Relaxed structures from a DFT study of SiH4 adsorbed on Ir(111) precovered with 7.8 Si per nm²

They can include metastable forms and reference structures, such as a clean host or a free molecule. Learned potentials proposed many of the starting structures, and made any amorphous part.

A slab (Ir96Si8), relaxed in rev-vdW-DF2 with the first 64 atoms held:
104
Lattice="10.9144 0 0 -5.4572 9.4522 0 0 0 27.5" pbc="T T F"
Ir 1.364 0.788 6
Ir 4.093 0.788 6
Ir 6.822 0.788 6
Ir 9.55 0.788 6
Ir 0 3.151 6
Ir 2.729 3.151 6
Ir 5.457 3.151 6
Ir 8.186 3.151 6
Ir -1.364 5.514 6
Ir 1.364 5.514 6
Ir 4.093 5.514 6
Ir 6.822 5.514 6
Ir -2.729 7.877 6
Ir 0 7.877 6
Ir 2.729 7.877 6
Ir 5.457 7.877 6
Ir 0 0 8.228
Ir 2.729 0 8.228
Ir 5.457 0 8.228
Ir 8.186 0 8.228
Ir -1.364 2.363 8.228
Ir 1.364 2.363 8.228
Ir 4.093 2.363 8.228
Ir 6.822 2.363 8.228
Ir -2.729 4.726 8.228
Ir 0 4.726 8.228
Ir 2.729 4.726 8.228
Ir 5.457 4.726 8.228
Ir -4.093 7.089 8.228
Ir -1.364 7.089 8.228
Ir 1.364 7.089 8.228
Ir 4.093 7.089 8.228
Ir 0 1.575 10.456
Ir 2.729 1.575 10.456
Ir 5.457 1.575 10.456
Ir 8.186 1.575 10.456
Ir -1.364 3.938 10.456
Ir 1.364 3.938 10.456
Ir 4.093 3.938 10.456
Ir 6.822 3.938 10.456
Ir -2.729 6.301 10.456
Ir 0 6.301 10.456
Ir 2.729 6.301 10.456
Ir 5.457 6.301 10.456
Ir -4.093 8.665 10.456
Ir -1.364 8.665 10.456
Ir 1.364 8.665 10.456
Ir 4.093 8.665 10.456
Ir 1.364 0.788 12.684
Ir 4.093 0.788 12.684
Ir 6.822 0.788 12.684
Ir 9.55 0.788 12.684
Ir 0 3.151 12.684
Ir 2.729 3.151 12.684
Ir 5.457 3.151 12.684
Ir 8.186 3.151 12.684
Ir -1.364 5.514 12.684
Ir 1.364 5.514 12.684
Ir 4.093 5.514 12.684
Ir 6.822 5.514 12.684
Ir -2.729 7.877 12.684
Ir 0 7.877 12.684
Ir 2.729 7.877 12.684
Ir 5.457 7.877 12.684
Ir 0.008 0 14.877
Ir 5.465 0 14.877
Ir -1.356 2.363 14.877
Ir 1.357 2.357 14.917
Ir 4.101 2.363 14.877
Ir 6.815 2.357 14.917
Ir -2.721 4.726 14.877
Ir -0.007 4.72 14.917
Ir 2.737 4.726 14.877
Ir 5.45 4.72 14.917
Ir -4.085 7.089 14.877
Ir -1.371 7.083 14.917
Ir 1.373 7.089 14.877
Ir 4.086 7.083 14.917
Ir -2.735 9.446 14.917
Ir 2.722 9.446 14.917
Ir -0.021 1.552 17.115
Ir 5.436 1.552 17.115
Ir -1.385 3.915 17.115
Ir 4.072 3.915 17.115
Ir -2.749 6.278 17.115
Ir 2.708 6.278 17.115
Ir -4.114 8.641 17.115
Ir 1.344 8.641 17.115
Ir 2.768 1.586 17.203
Ir 8.225 1.586 17.203
Ir 1.403 3.949 17.204
Ir 6.86 3.949 17.203
Ir 0.039 6.312 17.203
Ir 5.496 6.312 17.203
Ir -1.325 8.675 17.204
Ir 4.132 8.675 17.203
Si 1.256 2.291 18.994
Si 6.713 2.291 18.994
Si -0.109 4.655 18.994
Si 5.349 4.654 18.994
Si -1.473 7.017 18.995
Si 3.985 7.017 18.994
Si -2.837 9.38 18.995
Si 2.62 9.38 18.994

A slab (Ir96Si8), relaxed in rev-vdW-DF2 with the first 64 atoms held:
104
Lattice="10.9144 0 0 -5.4572 9.4522 0 0 0 27.5" pbc="T T F"
Ir 1.364 0.788 6
Ir 4.093 0.788 6
Ir 6.822 0.788 6
Ir 9.55 0.788 6
Ir 0 3.151 6
Ir 2.729 3.151 6
Ir 5.457 3.151 6
Ir 8.186 3.151 6
Ir -1.364 5.514 6
Ir 1.364 5.514 6
Ir 4.093 5.514 6
Ir 6.822 5.514 6
Ir -2.729 7.877 6
Ir 0 7.877 6
Ir 2.729 7.877 6
Ir 5.457 7.877 6
Ir 0 0 8.228
Ir 2.729 0 8.228
Ir 5.457 0 8.228
Ir 8.186 0 8.228
Ir -1.364 2.363 8.228
Ir 1.364 2.363 8.228
Ir 4.093 2.363 8.228
Ir 6.822 2.363 8.228
Ir -2.729 4.726 8.228
Ir 0 4.726 8.228
Ir 2.729 4.726 8.228
Ir 5.457 4.726 8.228
Ir -4.093 7.089 8.228
Ir -1.364 7.089 8.228
Ir 1.364 7.089 8.228
Ir 4.093 7.089 8.228
Ir 0 1.575 10.456
Ir 2.729 1.575 10.456
Ir 5.457 1.575 10.456
Ir 8.186 1.575 10.456
Ir -1.364 3.938 10.456
Ir 1.364 3.938 10.456
Ir 4.093 3.938 10.456
Ir 6.822 3.938 10.456
Ir -2.729 6.301 10.456
Ir 0 6.301 10.456
Ir 2.729 6.301 10.456
Ir 5.457 6.301 10.456
Ir -4.093 8.665 10.456
Ir -1.364 8.665 10.456
Ir 1.364 8.665 10.456
Ir 4.093 8.665 10.456
Ir 1.364 0.788 12.684
Ir 4.093 0.788 12.684
Ir 6.822 0.788 12.684
Ir 9.55 0.788 12.684
Ir 0 3.151 12.684
Ir 2.729 3.151 12.684
Ir 5.457 3.151 12.684
Ir 8.186 3.151 12.684
Ir -1.364 5.514 12.684
Ir 1.364 5.514 12.684
Ir 4.093 5.514 12.684
Ir 6.822 5.514 12.684
Ir -2.729 7.877 12.684
Ir 0 7.877 12.684
Ir 2.729 7.877 12.684
Ir 5.457 7.877 12.684
Ir 2.739 0.001 14.887
Ir 5.467 -0.001 14.892
Ir 8.185 0.009 14.877
Ir -1.36 2.36 14.886
Ir 1.375 2.359 14.894
Ir 4.088 2.356 14.883
Ir 6.826 2.357 14.894
Ir 0.001 4.72 14.905
Ir 2.738 4.734 14.899
Ir 5.468 4.712 14.884
Ir 8.183 4.717 14.895
Ir -4.093 7.095 14.902
Ir -1.351 7.084 14.924
Ir 1.366 7.092 14.861
Ir 4.1 7.083 14.906
Ir 5.451 9.45 14.903
Ir 2.76 1.559 17.124
Ir 5.468 1.59 17.126
Ir 8.185 1.556 17.132
Ir 6.838 3.911 17.134
Ir 0.028 6.292 17.132
Ir 2.708 6.329 17.138
Ir 1.435 8.629 17.126
Ir 4.097 8.652 17.144
Ir 0.021 1.558 17.172
Ir 1.377 3.945 17.165
Ir 4.121 3.903 17.166
Ir -1.377 3.957 17.201
Ir -2.705 6.29 17.174
Ir 5.47 6.305 17.187
Ir -4.082 8.647 17.16
Ir -1.371 8.666 17.214
Si 5.635 0.054 18.921
Si 1.488 2.314 18.993
Si 9.476 2.29 18.986
Si 5.555 4.655 18.995
Si 2.747 4.829 18.991
Si -1.216 5.554 19.028
Si 5.367 7.891 19.023
Si -2.725 7.864 19.066

A slab (Ir96Si8), relaxed in rev-vdW-DF2 with the first 64 atoms held:
104
Lattice="10.9144 0 0 -5.4572 9.4522 0 0 0 27.5" pbc="T T F"
Ir 1.364 0.788 6
Ir 4.093 0.788 6
Ir 6.822 0.788 6
Ir 9.55 0.788 6
Ir 0 3.151 6
Ir 2.729 3.151 6
Ir 5.457 3.151 6
Ir 8.186 3.151 6
Ir -1.364 5.514 6
Ir 1.364 5.514 6
Ir 4.093 5.514 6
Ir 6.822 5.514 6
Ir -2.729 7.877 6
Ir 0 7.877 6
Ir 2.729 7.877 6
Ir 5.457 7.877 6
Ir 0 0 8.228
Ir 2.729 0 8.228
Ir 5.457 0 8.228
Ir 8.186 0 8.228
Ir -1.364 2.363 8.228
Ir 1.364 2.363 8.228
Ir 4.093 2.363 8.228
Ir 6.822 2.363 8.228
Ir -2.729 4.726 8.228
Ir 0 4.726 8.228
Ir 2.729 4.726 8.228
Ir 5.457 4.726 8.228
Ir -4.093 7.089 8.228
Ir -1.364 7.089 8.228
Ir 1.364 7.089 8.228
Ir 4.093 7.089 8.228
Ir 0 1.575 10.456
Ir 2.729 1.575 10.456
Ir 5.457 1.575 10.456
Ir 8.186 1.575 10.456
Ir -1.364 3.938 10.456
Ir 1.364 3.938 10.456
Ir 4.093 3.938 10.456
Ir 6.822 3.938 10.456
Ir -2.729 6.301 10.456
Ir 0 6.301 10.456
Ir 2.729 6.301 10.456
Ir 5.457 6.301 10.456
Ir -4.093 8.665 10.456
Ir -1.364 8.665 10.456
Ir 1.364 8.665 10.456
Ir 4.093 8.665 10.456
Ir 1.364 0.788 12.684
Ir 4.093 0.788 12.684
Ir 6.822 0.788 12.684
Ir 9.55 0.788 12.684
Ir 0 3.151 12.684
Ir 2.729 3.151 12.684
Ir 5.457 3.151 12.684
Ir 8.186 3.151 12.684
Ir -1.364 5.514 12.684
Ir 1.364 5.514 12.684
Ir 4.093 5.514 12.684
Ir 6.822 5.514 12.684
Ir -2.729 7.877 12.684
Ir 0 7.877 12.684
Ir 2.729 7.877 12.684
Ir 5.457 7.877 12.684
Ir -1.352 2.348 14.9
Ir 4.106 2.348 14.9
Ir 1.373 2.361 14.889
Ir 6.83 2.361 14.889
Ir 0.001 4.723 14.891
Ir 2.728 4.713 14.898
Ir 5.458 4.723 14.891
Ir 8.185 4.713 14.898
Ir -4.084 7.088 14.889
Ir -1.352 7.074 14.9
Ir 1.373 7.088 14.889
Ir 4.106 7.074 14.9
Ir -5.456 9.449 14.891
Ir -2.729 9.439 14.898
Ir 0.001 9.449 14.891
Ir 2.728 9.439 14.898
Ir 0.038 1.562 17.13
Ir 5.496 1.562 17.13
Ir 1.352 3.93 17.131
Ir 6.809 3.93 17.131
Ir 0.038 6.288 17.13
Ir 5.496 6.288 17.13
Ir -4.106 8.656 17.131
Ir 1.352 8.656 17.131
Ir 2.71 1.568 17.17
Ir 8.168 1.568 17.17
Ir -1.325 3.925 17.179
Ir 4.133 3.925 17.179
Ir -2.747 6.294 17.17
Ir 2.71 6.294 17.17
Ir -1.325 8.651 17.179
Ir 4.133 8.651 17.179
Si -1.255 2.283 18.996
Si 4.202 2.283 18.996
Si 2.648 4.663 18.996
Si 8.105 4.663 18.996
Si -1.255 7.009 18.996
Si 4.202 7.009 18.996
Si -2.809 9.389 18.996
Si 2.648 9.389 18.996

A slab (Ir96Si8), relaxed in rev-vdW-DF2 with the first 64 atoms held:
104
Lattice="10.9144 0 0 -5.4572 9.4522 0 0 0 27.5" pbc="T T F"
Ir 1.364 0.788 6
Ir 4.093 0.788 6
Ir 6.822 0.788 6
Ir 9.55 0.788 6
Ir 0 3.151 6
Ir 2.729 3.151 6
Ir 5.457 3.151 6
Ir 8.186 3.151 6
Ir -1.364 5.514 6
Ir 1.364 5.514 6
Ir 4.093 5.514 6
Ir 6.822 5.514 6
Ir -2.729 7.877 6
Ir 0 7.877 6
Ir 2.729 7.877 6
Ir 5.457 7.877 6
Ir 0 0 8.228
Ir 2.729 0 8.228
Ir 5.457 0 8.228
Ir 8.186 0 8.228
Ir -1.364 2.363 8.228
Ir 1.364 2.363 8.228
Ir 4.093 2.363 8.228
Ir 6.822 2.363 8.228
Ir -2.729 4.726 8.228
Ir 0 4.726 8.228
Ir 2.729 4.726 8.228
Ir 5.457 4.726 8.228
Ir -4.093 7.089 8.228
Ir -1.364 7.089 8.228
Ir 1.364 7.089 8.228
Ir 4.093 7.089 8.228
Ir 0 1.575 10.456
Ir 2.729 1.575 10.456
Ir 5.457 1.575 10.456
Ir 8.186 1.575 10.456
Ir -1.364 3.938 10.456
Ir 1.364 3.938 10.456
Ir 4.093 3.938 10.456
Ir 6.822 3.938 10.456
Ir -2.729 6.301 10.456
Ir 0 6.301 10.456
Ir 2.729 6.301 10.456
Ir 5.457 6.301 10.456
Ir -4.093 8.665 10.456
Ir -1.364 8.665 10.456
Ir 1.364 8.665 10.456
Ir 4.093 8.665 10.456
Ir 1.364 0.788 12.684
Ir 4.093 0.788 12.684
Ir 6.822 0.788 12.684
Ir 9.55 0.788 12.684
Ir 0 3.151 12.684
Ir 2.729 3.151 12.684
Ir 5.457 3.151 12.684
Ir 8.186 3.151 12.684
Ir -1.364 5.514 12.684
Ir 1.364 5.514 12.684
Ir 4.093 5.514 12.684
Ir 6.822 5.514 12.684
Ir -2.729 7.877 12.684
Ir 0 7.877 12.684
Ir 2.729 7.877 12.684
Ir 5.457 7.877 12.684
Ir 2.726 0.005 14.887
Ir 8.183 0.005 14.887
Ir -1.359 2.361 14.876
Ir 1.367 2.356 14.915
Ir 4.098 2.361 14.876
Ir 6.824 2.356 14.915
Ir -2.723 4.727 14.889
Ir -0.011 4.716 14.898
Ir 2.735 4.727 14.889
Ir 5.446 4.716 14.898
Ir -4.088 7.083 14.877
Ir -1.361 7.082 14.915
Ir 1.369 7.083 14.877
Ir 4.096 7.082 14.915
Ir -5.441 9.44 14.902
Ir 0.016 9.44 14.902
Ir 2.767 1.566 17.13
Ir 8.225 1.566 17.13
Ir -1.379 3.914 17.113
Ir 4.078 3.914 17.113
Ir -2.743 6.292 17.13
Ir 2.715 6.292 17.13
Ir -4.056 8.633 17.112
Ir 1.402 8.633 17.112
Ir -0.022 1.568 17.19
Ir 5.435 1.568 17.19
Ir 1.404 3.945 17.183
Ir 6.861 3.945 17.183
Ir 0.042 6.293 17.196
Ir 5.5 6.293 17.196
Ir -1.385 8.678 17.179
Ir 4.073 8.678 17.179
Si 1.491 2.317 19.001
Si 6.948 2.317 19.001
Si -0.096 4.628 18.991
Si 5.361 4.628 18.992
Si -1.463 7.047 19.002
Si 3.994 7.047 19.002
Si -5.336 9.352 18.986
Si 0.121 9.352 18.986

A slab (H4Ir96Si9), relaxed in rev-vdW-DF2 with the first 64 atoms held:
109
Lattice="10.9144 0 0 -5.4572 9.4522 0 0 0 30" pbc="T T F"
Ir 1.364 0.788 6
Ir 4.093 0.788 6
Ir 6.822 0.788 6
Ir 9.55 0.788 6
Ir 0 3.151 6
Ir 2.729 3.151 6
Ir 5.457 3.151 6
Ir 8.186 3.151 6
Ir -1.364 5.514 6
Ir 1.364 5.514 6
Ir 4.093 5.514 6
Ir 6.822 5.514 6
Ir -2.729 7.877 6
Ir 0 7.877 6
Ir 2.729 7.877 6
Ir 5.457 7.877 6
Ir 0 0 8.228
Ir 2.729 0 8.228
Ir 5.457 0 8.228
Ir 8.186 0 8.228
Ir -1.364 2.363 8.228
Ir 1.364 2.363 8.228
Ir 4.093 2.363 8.228
Ir 6.822 2.363 8.228
Ir -2.729 4.726 8.228
Ir 0 4.726 8.228
Ir 2.729 4.726 8.228
Ir 5.457 4.726 8.228
Ir -4.093 7.089 8.228
Ir -1.364 7.089 8.228
Ir 1.364 7.089 8.228
Ir 4.093 7.089 8.228
Ir 0 1.575 10.456
Ir 2.729 1.575 10.456
Ir 5.457 1.575 10.456
Ir 8.186 1.575 10.456
Ir -1.364 3.938 10.456
Ir 1.364 3.938 10.456
Ir 4.093 3.938 10.456
Ir 6.822 3.938 10.456
Ir -2.729 6.301 10.456
Ir 0 6.301 10.456
Ir 2.729 6.301 10.456
Ir 5.457 6.301 10.456
Ir -4.093 8.665 10.456
Ir -1.364 8.665 10.456
Ir 1.364 8.665 10.456
Ir 4.093 8.665 10.456
Ir 1.364 0.788 12.684
Ir 4.093 0.788 12.684
Ir 6.822 0.788 12.684
Ir 9.55 0.788 12.684
Ir 0 3.151 12.684
Ir 2.729 3.151 12.684
Ir 5.457 3.151 12.684
Ir 8.186 3.151 12.684
Ir -1.364 5.514 12.684
Ir 1.364 5.514 12.684
Ir 4.093 5.514 12.684
Ir 6.822 5.514 12.684
Ir -2.729 7.877 12.684
Ir 0 7.877 12.684
Ir 2.729 7.877 12.684
Ir 5.457 7.877 12.684
Ir -1.352 2.349 14.9
Ir 4.105 2.349 14.901
Ir 1.373 2.362 14.89
Ir 6.83 2.363 14.888
Ir 0.001 4.724 14.891
Ir 2.728 4.714 14.899
Ir 5.458 4.725 14.891
Ir 8.185 4.715 14.898
Ir -4.084 7.089 14.89
Ir -1.352 7.074 14.899
Ir 1.374 7.088 14.889
Ir 4.106 7.075 14.901
Ir -2.73 9.441 14.898
Ir 2.728 9.44 14.898
Ir -5.456 9.451 14.891
Ir 0.001 9.451 14.889
Ir 0.037 1.564 17.131
Ir 5.495 1.563 17.129
Ir 1.352 3.931 17.131
Ir 6.809 3.931 17.13
Ir 0.039 6.289 17.13
Ir 5.495 6.29 17.131
Ir -4.105 8.658 17.132
Ir 1.352 8.658 17.13
Ir 2.71 1.57 17.174
Ir 8.166 1.569 17.168
Ir -1.326 3.928 17.176
Ir 4.133 3.926 17.18
Ir -2.747 6.296 17.172
Ir 2.711 6.296 17.172
Ir -1.322 8.651 17.172
Ir 4.133 8.653 17.182
Si -1.267 2.291 18.99
Si 4.204 2.283 18.997
Si 2.647 4.663 18.997
Si 8.103 4.663 18.997
Si -1.255 7.012 18.997
Si 4.204 7.012 18.998
Si -2.794 9.382 18.991
Si 2.645 9.39 18.997
H 1.272 2.081 21.087
H -5.358 9.396 21.077
Si 0.639 1.034 21.943
H -0.474 1.641 22.727
H 1.662 0.469 22.869

A slab (H4Ir96Si9), relaxed in rev-vdW-DF2 with the first 64 atoms held:
109
Lattice="10.9144 0 0 -5.4572 9.4522 0 0 0 30" pbc="T T F"
Ir 1.364 0.788 6
Ir 4.093 0.788 6
Ir 6.822 0.788 6
Ir 9.55 0.788 6
Ir 0 3.151 6
Ir 2.729 3.151 6
Ir 5.457 3.151 6
Ir 8.186 3.151 6
Ir -1.364 5.514 6
Ir 1.364 5.514 6
Ir 4.093 5.514 6
Ir 6.822 5.514 6
Ir -2.729 7.877 6
Ir 0 7.877 6
Ir 2.729 7.877 6
Ir 5.457 7.877 6
Ir 0 0 8.228
Ir 2.729 0 8.228
Ir 5.457 0 8.228
Ir 8.186 0 8.228
Ir -1.364 2.363 8.228
Ir 1.364 2.363 8.228
Ir 4.093 2.363 8.228
Ir 6.822 2.363 8.228
Ir -2.729 4.726 8.228
Ir 0 4.726 8.228
Ir 2.729 4.726 8.228
Ir 5.457 4.726 8.228
Ir -4.093 7.089 8.228
Ir -1.364 7.089 8.228
Ir 1.364 7.089 8.228
Ir 4.093 7.089 8.228
Ir 0 1.575 10.456
Ir 2.729 1.575 10.456
Ir 5.457 1.575 10.456
Ir 8.186 1.575 10.456
Ir -1.364 3.938 10.456
Ir 1.364 3.938 10.456
Ir 4.093 3.938 10.456
Ir 6.822 3.938 10.456
Ir -2.729 6.301 10.456
Ir 0 6.301 10.456
Ir 2.729 6.301 10.456
Ir 5.457 6.301 10.456
Ir -4.093 8.665 10.456
Ir -1.364 8.665 10.456
Ir 1.364 8.665 10.456
Ir 4.093 8.665 10.456
Ir 1.364 0.788 12.684
Ir 4.093 0.788 12.684
Ir 6.822 0.788 12.684
Ir 9.55 0.788 12.684
Ir 0 3.151 12.684
Ir 2.729 3.151 12.684
Ir 5.457 3.151 12.684
Ir 8.186 3.151 12.684
Ir -1.364 5.514 12.684
Ir 1.364 5.514 12.684
Ir 4.093 5.514 12.684
Ir 6.822 5.514 12.684
Ir -2.729 7.877 12.684
Ir 0 7.877 12.684
Ir 2.729 7.877 12.684
Ir 5.457 7.877 12.684
Ir -1.352 2.348 14.899
Ir 4.106 2.349 14.901
Ir 1.374 2.362 14.889
Ir 6.83 2.363 14.89
Ir 0.001 4.725 14.889
Ir 2.728 4.714 14.898
Ir 5.458 4.725 14.891
Ir 8.184 4.715 14.898
Ir -4.084 7.088 14.889
Ir -1.353 7.075 14.901
Ir 1.373 7.089 14.888
Ir 4.106 7.075 14.9
Ir -2.73 9.44 14.899
Ir 2.727 9.441 14.898
Ir -5.456 9.451 14.891
Ir 0.001 9.451 14.891
Ir 0.039 1.563 17.13
Ir 5.495 1.564 17.131
Ir 1.352 3.931 17.129
Ir 6.809 3.932 17.132
Ir 0.038 6.29 17.129
Ir 5.494 6.29 17.131
Ir -4.106 8.657 17.131
Ir 1.351 8.658 17.13
Ir 2.71 1.57 17.172
Ir 8.168 1.57 17.172
Ir -1.322 3.925 17.172
Ir 4.133 3.927 17.181
Ir -2.747 6.296 17.174
Ir 2.708 6.295 17.168
Ir -1.325 8.652 17.18
Ir 4.131 8.654 17.176
Si -1.255 2.286 18.997
Si 4.203 2.286 18.998
Si 2.645 4.664 18.996
Si 8.12 4.656 18.991
Si -1.253 7.01 18.997
Si 4.19 7.017 18.99
Si -2.81 9.389 18.997
Si 2.646 9.389 18.997
H 5.553 4.669 21.071
H 6.732 6.803 21.088
Si 6.096 5.755 21.94
H 4.985 6.363 22.726
H 7.118 5.184 22.865

A slab (H4Ir96Si9), relaxed in rev-vdW-DF2 with the first 64 atoms held:
109
Lattice="10.9144 0 0 -5.4572 9.4522 0 0 0 30" pbc="T T F"
Ir 1.364 0.788 6
Ir 4.093 0.788 6
Ir 6.822 0.788 6
Ir 9.55 0.788 6
Ir 0 3.151 6
Ir 2.729 3.151 6
Ir 5.457 3.151 6
Ir 8.186 3.151 6
Ir -1.364 5.514 6
Ir 1.364 5.514 6
Ir 4.093 5.514 6
Ir 6.822 5.514 6
Ir -2.729 7.877 6
Ir 0 7.877 6
Ir 2.729 7.877 6
Ir 5.457 7.877 6
Ir 0 0 8.228
Ir 2.729 0 8.228
Ir 5.457 0 8.228
Ir 8.186 0 8.228
Ir -1.364 2.363 8.228
Ir 1.364 2.363 8.228
Ir 4.093 2.363 8.228
Ir 6.822 2.363 8.228
Ir -2.729 4.726 8.228
Ir 0 4.726 8.228
Ir 2.729 4.726 8.228
Ir 5.457 4.726 8.228
Ir -4.093 7.089 8.228
Ir -1.364 7.089 8.228
Ir 1.364 7.089 8.228
Ir 4.093 7.089 8.228
Ir 0 1.575 10.456
Ir 2.729 1.575 10.456
Ir 5.457 1.575 10.456
Ir 8.186 1.575 10.456
Ir -1.364 3.938 10.456
Ir 1.364 3.938 10.456
Ir 4.093 3.938 10.456
Ir 6.822 3.938 10.456
Ir -2.729 6.301 10.456
Ir 0 6.301 10.456
Ir 2.729 6.301 10.456
Ir 5.457 6.301 10.456
Ir -4.093 8.665 10.456
Ir -1.364 8.665 10.456
Ir 1.364 8.665 10.456
Ir 4.093 8.665 10.456
Ir 1.364 0.788 12.684
Ir 4.093 0.788 12.684
Ir 6.822 0.788 12.684
Ir 9.55 0.788 12.684
Ir 0 3.151 12.684
Ir 2.729 3.151 12.684
Ir 5.457 3.151 12.684
Ir 8.186 3.151 12.684
Ir -1.364 5.514 12.684
Ir 1.364 5.514 12.684
Ir 4.093 5.514 12.684
Ir 6.822 5.514 12.684
Ir -2.729 7.877 12.684
Ir 0 7.877 12.684
Ir 2.729 7.877 12.684
Ir 5.457 7.877 12.684
Ir -1.352 2.349 14.9
Ir 4.106 2.349 14.9
Ir 1.373 2.363 14.889
Ir 6.831 2.363 14.889
Ir 0 4.724 14.891
Ir 2.728 4.714 14.897
Ir 5.458 4.725 14.892
Ir 8.185 4.715 14.899
Ir -4.084 7.089 14.889
Ir -1.352 7.075 14.899
Ir 1.373 7.089 14.887
Ir 4.106 7.075 14.9
Ir -2.73 9.44 14.898
Ir 2.728 9.441 14.899
Ir -5.456 9.451 14.891
Ir 0.001 9.451 14.89
Ir 0.038 1.563 17.13
Ir 5.496 1.564 17.129
Ir 1.351 3.931 17.131
Ir 6.809 3.932 17.131
Ir 0.038 6.289 17.128
Ir 5.495 6.29 17.131
Ir -4.105 8.658 17.132
Ir 1.352 8.658 17.13
Ir 2.711 1.572 17.168
Ir 8.168 1.57 17.171
Ir -1.325 3.926 17.18
Ir 4.132 3.927 17.18
Ir -2.747 6.296 17.173
Ir 2.708 6.295 17.165
Ir -1.323 8.652 17.177
Ir 4.133 8.652 17.182
Si -1.255 2.283 18.997
Si 4.204 2.285 18.997
Si 2.646 4.665 18.997
Si 8.104 4.665 18.998
Si -1.252 7.01 18.996
Si 4.188 7.002 18.991
Si -2.798 9.397 18.99
Si 2.646 9.389 18.997
H 6.761 7.023 21.056
H 5.568 9.149 21.1
Si 6.227 8.103 21.938
H -3.565 8.716 22.704
H 5.227 7.523 22.88

A slab (H4Ir96Si9), relaxed in rev-vdW-DF2 with the first 64 atoms held:
109
Lattice="10.9144 0 0 -5.4572 9.4522 0 0 0 30" pbc="T T F"
Ir 1.364 0.788 6
Ir 4.093 0.788 6
Ir 6.822 0.788 6
Ir 9.55 0.788 6
Ir 0 3.151 6
Ir 2.729 3.151 6
Ir 5.457 3.151 6
Ir 8.186 3.151 6
Ir -1.364 5.514 6
Ir 1.364 5.514 6
Ir 4.093 5.514 6
Ir 6.822 5.514 6
Ir -2.729 7.877 6
Ir 0 7.877 6
Ir 2.729 7.877 6
Ir 5.457 7.877 6
Ir 0 0 8.228
Ir 2.729 0 8.228
Ir 5.457 0 8.228
Ir 8.186 0 8.228
Ir -1.364 2.363 8.228
Ir 1.364 2.363 8.228
Ir 4.093 2.363 8.228
Ir 6.822 2.363 8.228
Ir -2.729 4.726 8.228
Ir 0 4.726 8.228
Ir 2.729 4.726 8.228
Ir 5.457 4.726 8.228
Ir -4.093 7.089 8.228
Ir -1.364 7.089 8.228
Ir 1.364 7.089 8.228
Ir 4.093 7.089 8.228
Ir 0 1.575 10.456
Ir 2.729 1.575 10.456
Ir 5.457 1.575 10.456
Ir 8.186 1.575 10.456
Ir -1.364 3.938 10.456
Ir 1.364 3.938 10.456
Ir 4.093 3.938 10.456
Ir 6.822 3.938 10.456
Ir -2.729 6.301 10.456
Ir 0 6.301 10.456
Ir 2.729 6.301 10.456
Ir 5.457 6.301 10.456
Ir -4.093 8.665 10.456
Ir -1.364 8.665 10.456
Ir 1.364 8.665 10.456
Ir 4.093 8.665 10.456
Ir 1.364 0.788 12.684
Ir 4.093 0.788 12.684
Ir 6.822 0.788 12.684
Ir 9.55 0.788 12.684
Ir 0 3.151 12.684
Ir 2.729 3.151 12.684
Ir 5.457 3.151 12.684
Ir 8.186 3.151 12.684
Ir -1.364 5.514 12.684
Ir 1.364 5.514 12.684
Ir 4.093 5.514 12.684
Ir 6.822 5.514 12.684
Ir -2.729 7.877 12.684
Ir 0 7.877 12.684
Ir 2.729 7.877 12.684
Ir 5.457 7.877 12.684
Ir -1.352 2.349 14.9
Ir 4.105 2.349 14.901
Ir 1.373 2.362 14.889
Ir 6.83 2.363 14.888
Ir 0.001 4.724 14.891
Ir 2.728 4.714 14.899
Ir 5.458 4.725 14.891
Ir 8.185 4.715 14.898
Ir -4.084 7.089 14.89
Ir -1.352 7.074 14.899
Ir 1.374 7.088 14.889
Ir 4.106 7.075 14.901
Ir -2.73 9.441 14.898
Ir 2.728 9.44 14.898
Ir -5.456 9.451 14.891
Ir 0.001 9.451 14.889
Ir 0.037 1.564 17.131
Ir 5.495 1.563 17.129
Ir 1.352 3.931 17.131
Ir 6.809 3.931 17.13
Ir 0.039 6.289 17.13
Ir 5.495 6.29 17.131
Ir -4.105 8.658 17.132
Ir 1.352 8.657 17.129
Ir 2.71 1.569 17.174
Ir 8.166 1.569 17.168
Ir -1.326 3.928 17.176
Ir 4.133 3.926 17.18
Ir -2.747 6.296 17.172
Ir 2.711 6.296 17.172
Ir -1.322 8.651 17.172
Ir 4.133 8.653 17.182
Si -1.267 2.291 18.99
Si 4.204 2.283 18.997
Si 2.647 4.662 18.997
Si 8.103 4.663 18.997
Si -1.255 7.012 18.997
Si 4.203 7.012 18.998
Si -2.794 9.382 18.991
Si 2.645 9.39 18.996
H 1.268 2.058 21.096
H -5.368 9.377 21.063
Si 0.634 1.002 21.94
H -0.476 1.603 22.734
H 1.657 0.423 22.858
